Relaxed surfaces of YPdBi (F-43m)

Miller indices refer to the conventional cell with roughly a = 6.7 Å. A slab's termination, or an adsorbate's site, needn't be the most stable one. Unless it was free, the lattice is the bulk crystal's, which may come from another functional.

A (100) slab with O added as an adsorbate (6 Bi, 1 O, 6 Pd and 6 Y atoms), relaxed in RPBE with the first 11 atoms held:
19
Lattice="6.7928 0 0 0 6.7928 0 0 0 25.4893" pbc="T T F"
Pd 1.698 5.095 6.778
Bi 3.493 0.095 7.988
Bi 6.697 3.302 7.988
Y 3.388 3.406 8.205
Y 0.009 6.783 8.205
Pd 1.698 1.698 9.823
Pd 5.095 5.095 9.831
Y 3.386 0 11.495
Bi 6.79 0 11.495
Y 0.011 3.396 11.495
Bi 3.399 3.396 11.495
Pd 5.142 1.73 13.174
Pd 1.678 5.057 13.184
Bi 3.229 0.183 14.826
Bi 0.281 3.123 14.825
Y 3.701 3.674 14.922
Y 6.524 6.503 14.931
O 5.436 4.762 15.524
Pd 1.72 1.64 16.466

A (100) slab with O added as an adsorbate (6 Bi, 1 O, 6 Pd and 6 Y atoms), relaxed in RPBE with the first 11 atoms held:
19
Lattice="6.7928 0 0 0 6.7928 0 0 0 25.4893" pbc="T T F"
Pd 1.698 5.095 6.778
Bi 3.493 0.095 7.988
Bi 6.697 3.302 7.988
Y 3.388 3.406 8.205
Y 0.009 6.783 8.205
Pd 1.698 1.698 9.823
Pd 5.095 5.095 9.831
Y 3.386 0 11.495
Bi 6.79 0 11.495
Y 0.011 3.396 11.495
Bi 3.399 3.396 11.495
Pd 5.095 1.698 13.18
Pd 1.698 5.095 13.188
Bi 3.158 0.241 14.845
Bi 0.238 3.156 14.845
Y 3.651 3.65 14.895
Y 6.539 6.54 14.895
O 5.095 5.095 15.419
Pd 1.698 1.698 16.497

A (100) slab with CO added as an adsorbate (6 Bi, 1 C, 1 O, 6 Pd and 6 Y atoms), relaxed in RPBE with the first 11 atoms held:
20
Lattice="6.7928 0 0 0 6.7928 0 0 0 25.4893" pbc="T T F"
Pd 1.698 5.095 6.778
Bi 3.493 0.095 7.988
Bi 6.697 3.302 7.988
Y 3.388 3.406 8.205
Y 0.009 6.783 8.205
Pd 1.698 1.698 9.823
Pd 5.095 5.095 9.831
Y 3.386 0 11.495
Bi 6.79 0 11.495
Y 0.011 3.396 11.495
Bi 3.399 3.396 11.495
Pd 5.08 1.693 13.173
Pd 1.693 5.079 13.18
Y 3.355 3.353 14.782
Y 6.683 6.685 14.816
Bi 6.752 3.426 14.977
Bi 3.428 6.754 14.975
Pd 1.462 1.461 16.446
C 0.66 0.659 18.026
O 0.362 0.358 19.104

A (100) slab (6 Bi, 6 Pd and 6 Y atoms), relaxed in RPBE with the first 11 atoms held:
18
Lattice="6.7928 0 0 0 6.7928 0 0 0 25.4893" pbc="T T F"
Pd 1.698 5.095 6.778
Bi 3.493 0.095 7.988
Bi 6.697 3.302 7.988
Y 3.388 3.406 8.205
Y 0.009 6.783 8.205
Pd 1.698 1.698 9.823
Pd 5.095 5.095 9.831
Y 3.386 0 11.495
Bi 6.79 0 11.495
Y 0.011 3.396 11.495
Bi 3.399 3.396 11.495
Pd 5.094 1.7 13.161
Pd 1.7 5.094 13.168
Y 0.012 0.013 14.78
Y 3.383 3.381 14.786
Bi 6.696 3.492 15.005
Bi 3.493 6.697 15.006
Pd 1.693 1.693 16.209

A (100) slab (10 Bi, 10 Pd and 10 Y atoms), relaxed in r2SCAN:
30
Lattice="6.6868 0 0 0 6.6868 0 0 0 32.0169" pbc="T T F"
Pd 1.672 5.015 8.077
Bi 3.435 0.092 9.211
Bi 6.595 3.251 9.211
Y 6.677 0.01 9.417
Y 3.353 3.334 9.417
Pd 1.672 1.672 11.023
Pd 5.015 5.015 11.023
Y 0.005 3.348 12.642
Y 3.339 6.682 12.642
Bi 6.686 0.001 12.684
Bi 3.345 3.342 12.684
Pd 5.015 1.672 14.329
Pd 1.672 5.015 14.336
Y 0 0 16.008
Bi 3.345 0 16.008
Y 3.344 3.343 16.008
Bi 6.685 3.343 16.008
Pd 1.672 1.672 17.681
Pd 5.015 5.015 17.688
Bi 3.345 3.345 19.333
Bi 6.686 6.685 19.333
Y 3.339 0.005 19.375
Y 0.005 3.338 19.375
Pd 5.015 1.672 20.994
Pd 1.672 5.015 20.994
Y 3.353 3.353 22.6
Y 6.677 6.677 22.6
Bi 6.595 3.435 22.806
Bi 3.435 6.595 22.806
Pd 1.672 1.672 23.94

A (100) slab (5 Bi, 5 Pd and 5 Y atoms), relaxed in r2SCAN with the first 6 atoms held:
15
Lattice="4.7283 0 0 0 4.7283 0 0 0 30.3452" pbc="T T F"
Y 0 0 12.665
Bi 2.364 2.364 12.665
Pd 0 2.364 14.337
Bi 0 0 16.008
Y 2.364 2.364 16.008
Pd 2.364 0 17.68
Pd 0 2.364 7.925
Bi 0 0 9.246
Y 2.364 2.364 9.381
Pd 2.364 0 11.019
Bi 2.364 2.364 19.326
Y 0 0 19.375
Pd 0 2.364 20.98
Y 2.364 2.364 22.583
Bi 0 0 22.787

A (110) slab (7 Bi, 7 Pd and 7 Y atoms), relaxed in r2SCAN:
21
Lattice="4.7283 0 0 0 6.6868 0 0 0 29.4848" pbc="T T F"
Bi 0 3.409 7.47
Y 0 0.052 7.768
Pd 2.364 1.685 7.808
Y 2.364 3.317 9.964
Pd 0 5.024 10.01
Bi 2.364 6.643 10.027
Pd 2.364 1.649 12.378
Bi 0 3.334 12.369
Y 0 6.68 12.386
Y 2.364 3.318 14.742
Pd 0 5.001 14.742
Bi 2.364 6.664 14.742
Pd 2.364 1.649 17.107
Bi 0 3.334 17.116
Y 0 6.68 17.099
Y 2.364 3.317 19.521
Pd 0 5.024 19.474
Bi 2.364 6.643 19.458
Y 0 0.052 21.716
Pd 2.364 1.685 21.676
Bi 0 3.409 22.014

A (210) slab (20 Bi, 20 Pd and 20 Y atoms), relaxed in r2SCAN:
60
Lattice="6.6868 0 0 0 14.9521 0 0 0 30.2521" pbc="T T F"
Pd 4.896 1.997 7.933
Bi 3.175 14.789 8.197
Bi 6.58 7.521 8.321
Y 6.622 0.052 8.566
Y 3.207 7.674 8.634
Pd 1.683 5.372 9.298
Pd 5.026 12.767 9.289
Bi 0.037 3.082 9.759
Bi 3.35 10.517 9.827
Y 3.328 2.932 9.937
Y 0.044 10.367 9.913
Pd 1.66 0.747 10.659
Pd 5.001 8.258 10.728
Y 0.028 6.02 11.359
Bi 3.403 5.976 11.404
Bi 0.058 13.414 11.395
Y 3.377 13.468 11.353
Pd 5.047 3.736 12.113
Pd 1.689 11.209 12.151
Y 0.011 1.515 12.848
Bi 3.37 1.492 12.879
Bi 0.027 8.979 12.919
Y 3.355 8.999 12.914
Pd 1.707 6.735 13.633
Pd 5.051 14.205 13.617
Bi 0.034 4.495 14.362
Y 3.377 4.482 14.372
Y 0.029 11.958 14.396
Bi 3.377 11.971 14.39
Pd 1.692 2.238 15.099
Pd 5.035 9.723 15.153
Y 3.373 0.003 15.856
Y 0.033 7.48 15.881
Bi 3.377 7.467 15.89
Bi 0.033 14.943 15.862
Pd 5.051 5.227 16.619
Pd 1.707 12.709 16.635
Y 0.012 2.962 17.338
Bi 3.37 2.983 17.334
Y 3.355 10.447 17.404
Bi 0.027 10.47 17.373
Pd 5.033 0.753 18.101
Pd 1.704 8.226 18.139
Bi 0.059 5.985 18.848
Y 3.372 5.942 18.894
Y 0.034 13.446 18.899
Bi 3.401 13.5 18.857
Pd 1.657 3.703 19.524
Pd 5.004 11.215 19.593
Y 3.387 1.595 20.339
Y 6.671 9.03 20.315
Bi 0.007 1.445 20.425
Bi 3.381 8.88 20.493
Pd 5.027 6.59 20.954
Pd 1.683 14.147 20.963
Y 6.55 4.288 21.618
Y 3.279 11.91 21.686
Bi 3.237 4.441 21.931
Bi 6.518 12.124 22.056
Pd 1.552 9.965 22.319

A (310) slab (10 Bi, 10 Pd and 10 Y atoms), relaxed in r2SCAN with the first 9 atoms held:
30
Lattice="6.6868 0 0 0 10.5727 0 0 0 25.8727" pbc="T T F"
Y 0 2.115 11.879
Bi 3.343 2.115 11.879
Pd 1.672 7.401 11.879
Pd 5.015 0 12.936
Bi 0 5.286 12.936
Y 3.343 5.286 12.936
Pd 1.672 3.172 13.994
Y 0 8.458 13.994
Bi 3.343 8.458 13.994
Bi 3.224 0.052 7.574
Y 6.474 0.266 7.883
Bi 0.012 3.266 8.645
Y 3.359 3.116 8.783
Pd 5.005 8.546 8.838
Bi 3.335 6.308 9.628
Pd 1.649 1.079 9.835
Y 0.023 6.279 9.794
Bi 0.031 9.493 10.821
Y 3.353 9.506 10.775
Pd 5.001 4.23 10.85
Y 3.348 1.074 14.998
Pd 4.966 6.349 15.027
Bi 0.059 1.01 15.114
Y 6.627 4.289 16.026
Pd 1.636 9.392 15.976
Bi 3.269 4.196 16.254
Pd 5.021 2.193 16.862
Y 3.243 7.327 17.038
Bi 6.457 7.62 17.34
Pd 1.462 5.523 17.921
